Relaxed point defects in Co21Al2B6 (Fm-3m)

Each is one defect in a periodic cell, named by the atoms that it adds and removes. Nearby atoms may have rearranged, and its site needn't be the most stable one. Unless it was free, the lattice is the bulk crystal's, which may come from another functional.

Pb in place of one Co atom (Al8B24Co83Pb, net moment 104 μB), relaxed in r2SCAN:
116
Lattice="0 0 -10.3853 10.3853 0 0 0 -10.3853 0" pbc="T T T"
Co 3.982 -9.159 -9.159
Co 6.407 -9.158 -9.159
Co 1.227 -6.404 -9.159
Co 9.162 -6.404 -9.159
Co 1.228 -3.979 -9.159
Co 9.162 -3.979 -9.159
Co 3.982 -1.224 -9.159
Co 6.407 -1.224 -9.159
Co 5.195 -6.964 -8.604
Co 3.423 -5.191 -8.604
Co 6.967 -5.191 -8.604
Co 5.195 -3.419 -8.604
Co 1.838 -10.384 -8.548
Co 8.551 -10.384 -8.549
Co 0.002 -8.548 -8.549
Co 0.002 -1.835 -8.549
B 5.195 -10.384 -8.056
B 0.002 -5.191 -8.056
Al 2.595 -7.791 -7.792
Al 7.795 -7.791 -7.792
Al 2.595 -2.591 -7.792
Al 7.795 -2.592 -7.791
B 5.195 -5.191 -7.512
B 0.002 0.001 -7.487
Co 6.953 -10.384 -6.95
Co 5.195 -8.604 -6.964
Co 1.782 -5.191 -6.964
Co 8.607 -5.191 -6.964
Co 0.002 -3.433 -6.95
Co 5.195 -1.779 -6.964
Co 3.437 -10.384 -6.95
Co 0.002 -6.95 -6.95
Co 1.228 -9.159 -6.404
Co 9.162 -9.159 -6.404
Co 3.973 -6.413 -6.413
Co 6.416 -6.413 -6.413
Co 3.973 -3.97 -6.413
Co 6.416 -3.97 -6.413
Co 1.227 -1.224 -6.404
Co 9.162 -1.224 -6.404
B 2.331 -10.384 -5.192
Co 5.195 -10.384 -5.192
Co 3.423 -8.604 -5.192
Co 6.967 -8.604 -5.192
B 0.002 -8.055 -5.192
B 5.195 -7.511 -5.192
Co 1.782 -6.964 -5.192
Co 8.607 -6.963 -5.192
Co 0.002 -5.191 -5.192
B 2.875 -5.192 -5.192
B 7.515 -5.191 -5.192
Co 1.782 -3.419 -5.192
Co 8.607 -3.419 -5.192
B 5.195 -2.872 -5.192
B 0.002 -2.327 -5.192
Co 3.423 -1.779 -5.192
Co 6.967 -1.779 -5.192
B 8.059 0.001 -5.192
Co 1.228 -9.159 -3.979
Co 9.162 -9.159 -3.98
Co 3.973 -6.413 -3.971
Co 6.416 -6.413 -3.971
Co 3.973 -3.97 -3.971
Co 6.416 -3.97 -3.971
Co 1.228 -1.224 -3.98
Co 9.162 -1.224 -3.98
Co 3.437 -10.384 -3.434
Co 6.953 -10.384 -3.433
Co 5.195 -8.604 -3.42
Co 0.002 -6.95 -3.434
Co 1.782 -5.191 -3.42
Co 8.607 -5.191 -3.42
Co 0.002 -3.433 -3.433
Co 5.195 -1.779 -3.42
B 5.195 -5.191 -2.872
B 0.002 0.001 -2.897
Al 2.595 -7.791 -2.592
Al 7.795 -7.791 -2.592
Al 2.595 -2.591 -2.592
Al 7.794 -2.592 -2.592
B 5.195 -10.384 -2.328
B 0.002 -5.191 -2.328
Co 1.838 -10.384 -1.835
Co 8.552 -10.384 -1.835
Co 0.002 -8.548 -1.835
Co 5.195 -6.963 -1.779
Co 3.423 -5.191 -1.779
Co 6.967 -5.191 -1.78
Co 5.195 -3.419 -1.78
Co 0.002 -1.835 -1.835
Co 3.982 -9.159 -1.225
Co 6.407 -9.158 -1.225
Co 1.227 -6.404 -1.225
Co 9.162 -6.404 -1.225
Co 1.228 -3.979 -1.225
Co 9.162 -3.979 -1.225
Co 3.982 -1.224 -1.225
Co 6.407 -1.224 -1.225
Pb 0.002 -10.384 0.001
B 2.9 -10.384 0.001
Co 1.838 -8.548 0.001
Co 8.551 -8.548 0.001
B 5.195 -8.055 0.001
B 0.002 -7.486 0.001
Co 3.437 -6.949 0.001
Co 6.953 -6.95 0.001
B 2.331 -5.192 0.001
Co 5.195 -5.191 0.001
B 8.059 -5.191 0.001
Co 3.437 -3.433 0.001
Co 6.953 -3.433 0.001
B 0.002 -2.897 0.001
B 5.195 -2.327 0.001
Co 1.838 -1.835 0.001
Co 8.552 -1.835 0.001
B 7.49 0.001 0.001

Pb in place of one Al atom (Al7B24Co84Pb, net moment 106.6 μB), relaxed in r2SCAN:
116
Lattice="0 0 -10.3853 10.3853 0 0 0 -10.3853 0" pbc="T T T"
Co 4.037 -9.23 -9.23
Co 6.442 -9.167 -9.167
Co 9.136 -6.411 -9.167
Co 1.155 -6.348 -9.23
Co 9.163 -3.971 -9.172
Co 1.218 -3.943 -9.167
Co 3.975 -1.249 -9.167
Co 6.415 -1.222 -9.172
Co 10.33 -8.618 -8.618
Co 5.248 -6.96 -8.618
Co 6.972 -5.181 -8.609
Co 3.426 -5.137 -8.618
Co 5.205 -3.414 -8.609
Co 10.373 -1.779 -8.609
Co 1.767 -0.055 -8.618
Co 8.606 -0.012 -8.609
B 10.38 -5.187 -8.058
B 5.198 -0.006 -8.058
Pb 2.596 -7.789 -7.789
Al 7.789 -7.789 -7.789
Al 2.596 -2.596 -7.789
Al 7.789 -2.596 -7.789
B 5.198 -5.187 -7.52
B 10.38 -0.006 -7.52
Co 5.248 -8.618 -6.96
Co 10.33 -6.96 -6.96
Co 8.606 -5.181 -6.968
Co 1.767 -5.137 -6.96
Co 10.373 -3.414 -6.968
Co 5.205 -1.779 -6.968
Co 3.426 -0.055 -6.96
Co 6.972 -0.012 -6.968
Co 9.136 -9.167 -6.411
Co 6.442 -6.411 -6.411
Co 6.415 -3.971 -6.406
Co 3.975 -3.943 -6.411
Co 1.218 -1.249 -6.411
Co 9.163 -1.222 -6.406
Co 1.155 -9.23 -6.348
Co 4.037 -6.348 -6.348
Co 6.972 -8.609 -5.181
B 10.38 -8.058 -5.187
B 5.198 -7.52 -5.187
Co 8.606 -6.968 -5.181
B 2.865 -5.187 -5.187
B 7.53 -5.187 -5.187
Co 10.378 -5.185 -5.185
Co 1.776 -3.414 -5.181
Co 8.607 -3.414 -5.187
B 5.199 -2.855 -5.187
B 10.379 -2.338 -5.187
Co 3.417 -1.779 -5.181
Co 6.971 -1.779 -5.187
B 2.327 -0.006 -5.187
Co 5.2 -0.007 -5.185
B 8.048 -0.006 -5.187
Co 3.426 -8.618 -5.137
Co 1.767 -6.96 -5.137
Co 9.163 -9.172 -3.971
Co 6.415 -6.406 -3.971
Co 3.979 -3.971 -3.971
Co 6.418 -3.967 -3.967
Co 1.214 -1.222 -3.971
Co 9.16 -1.225 -3.967
Co 1.218 -9.167 -3.943
Co 3.975 -6.411 -3.943
Co 5.205 -8.609 -3.414
Co 10.373 -6.968 -3.414
Co 1.776 -5.181 -3.414
Co 8.607 -5.187 -3.414
Co 10.38 -3.414 -3.414
Co 5.198 -1.779 -3.414
Co 3.417 -0.012 -3.414
Co 6.971 -0.005 -3.414
B 5.199 -5.187 -2.855
B 10.379 -0.006 -2.855
Al 2.596 -7.789 -2.596
Al 7.789 -7.789 -2.596
Al 2.596 -2.596 -2.596
Al 7.789 -2.596 -2.596
B 10.379 -5.187 -2.338
B 5.199 -0.006 -2.338
Co 10.373 -8.609 -1.779
Co 5.205 -6.968 -1.779
Co 3.417 -5.181 -1.779
Co 6.971 -5.187 -1.779
Co 5.198 -3.414 -1.779
Co 10.38 -1.779 -1.779
Co 1.776 -0.012 -1.779
Co 8.607 -0.005 -1.779
Co 3.975 -9.167 -1.249
Co 6.415 -9.172 -1.222
Co 1.218 -6.411 -1.249
Co 9.163 -6.406 -1.222
Co 1.214 -3.971 -1.222
Co 9.16 -3.967 -1.225
Co 3.979 -1.222 -1.222
Co 6.418 -1.225 -1.225
Co 1.767 -8.618 -0.055
Co 3.426 -6.96 -0.055
Co 8.606 -8.609 -0.012
B 5.198 -8.058 -0.006
B 10.38 -7.52 -0.006
Co 6.972 -6.968 -0.012
B 2.327 -5.187 -0.006
Co 5.2 -5.185 -0.007
B 8.048 -5.187 -0.006
Co 3.417 -3.414 -0.012
Co 6.971 -3.414 -0.005
B 10.379 -2.855 -0.006
B 5.199 -2.338 -0.006
Co 1.776 -1.779 -0.012
Co 8.607 -1.779 -0.005
B 2.865 -0.006 -0.006
B 7.53 -0.006 -0.006
Co 10.378 -0.007 -0.007

Pb in place of one B atom (Al8B23Co84Pb, net moment 106.9 μB), relaxed in r2SCAN:
116
Lattice="0 0 -10.3853 10.3853 0 0 0 -10.3853 0" pbc="T T T"
Co 0.093 -10.384 -10.384
Pb 3.095 -10.381 -10.382
Co 6.454 -9.156 -9.157
Co 1.185 -6.377 -9.163
Co 9.14 -6.396 -9.153
Co 1.186 -4.004 -9.163
Co 9.141 -3.986 -9.153
Co 6.453 -1.226 -9.157
Co 4.091 -8.863 -8.863
Co 4.091 -1.519 -8.867
Co 8.62 -10.384 -8.619
Co 10.352 -8.591 -8.592
Co 5.287 -6.901 -8.602
Co 3.44 -5.192 -8.618
Co 6.982 -5.19 -8.595
Co 5.285 -3.482 -8.601
Co 10.352 -1.791 -8.592
Co 1.625 0.001 -8.43
B 10.363 -5.191 -8.025
B 5.237 0.001 -8.033
Al 7.816 -7.78 -7.781
Al 7.815 -2.602 -7.781
Al 2.436 -7.695 -7.696
Al 2.438 -2.687 -7.695
B 10.307 -10.384 -7.461
B 5.187 -5.192 -7.444
Co 6.99 -10.384 -6.963
Co 10.366 -6.958 -6.959
Co 1.781 -5.191 -6.97
Co 10.366 -3.424 -6.959
Co 5.287 -8.602 -6.901
Co 8.61 -5.191 -6.949
Co 5.286 -1.782 -6.902
Co 3.45 0.001 -6.945
Co 1.185 -9.163 -6.378
Co 9.141 -9.153 -6.396
Co 3.969 -6.417 -6.417
Co 6.435 -6.411 -6.412
Co 3.969 -3.967 -6.417
Co 6.435 -3.972 -6.412
Co 1.185 -1.22 -6.378
Co 9.14 -1.23 -6.396
B 2.317 -10.384 -5.192
Co 3.44 -8.618 -5.192
Co 6.982 -8.595 -5.191
B 10.363 -8.025 -5.192
B 5.187 -7.444 -5.192
Co 1.781 -6.97 -5.192
Co 8.61 -6.949 -5.192
Co 0.031 -5.192 -5.192
B 2.882 -5.192 -5.192
B 7.518 -5.192 -5.192
Co 1.781 -3.413 -5.192
Co 8.61 -3.434 -5.192
B 5.186 -2.939 -5.192
B 10.363 -2.358 -5.192
Co 3.44 -1.766 -5.192
Co 6.982 -1.788 -5.191
Co 5.224 0 -5.191
B 8.058 0.001 -5.191
Co 1.186 -9.163 -4.005
Co 9.141 -9.153 -3.987
Co 3.969 -6.417 -3.967
Co 6.435 -6.411 -3.972
Co 3.969 -3.968 -3.968
Co 6.435 -3.972 -3.972
Co 1.186 -1.221 -4.005
Co 9.141 -1.231 -3.986
Co 5.285 -8.601 -3.483
Co 5.285 -1.783 -3.482
Co 6.99 -10.384 -3.42
Co 10.366 -6.958 -3.425
Co 1.781 -5.192 -3.414
Co 8.61 -5.191 -3.435
Co 10.366 -3.424 -3.425
Co 3.449 0 -3.439
B 10.308 -10.384 -2.923
B 5.186 -5.192 -2.939
Al 2.437 -7.695 -2.687
Al 2.44 -2.688 -2.688
Al 7.815 -7.78 -2.603
Al 7.814 -2.602 -2.603
B 10.363 -5.191 -2.358
B 5.238 0 -2.352
Co 1.627 0.001 -1.954
Co 10.352 -8.591 -1.791
Co 5.286 -6.902 -1.782
Co 3.44 -5.192 -1.766
Co 6.982 -5.19 -1.789
Co 5.285 -3.482 -1.783
Co 10.353 -1.791 -1.791
Co 8.621 0.001 -1.764
Co 4.091 -8.866 -1.52
Co 4.091 -1.516 -1.516
Co 6.453 -9.157 -1.226
Co 1.184 -6.377 -1.22
Co 9.14 -6.396 -1.231
Co 1.186 -4.004 -1.221
Co 9.141 -3.986 -1.231
Co 6.453 -1.226 -1.226
B 7.527 -10.384 0.001
Co 8.62 -8.619 0.001
Co 1.625 -8.429 0.001
B 5.237 -8.033 0
B 10.306 -7.461 0.001
Co 6.99 -6.963 0.001
Co 3.45 -6.945 0
B 2.317 -5.191 0.001
Co 5.223 -5.19 0
B 8.058 -5.191 0.001
Co 3.449 -3.439 0
Co 6.99 -3.419 0.001
B 10.308 -2.922 0.001
B 5.239 -2.352 0
Co 1.627 -1.953 0
Co 8.621 -1.764 0.001
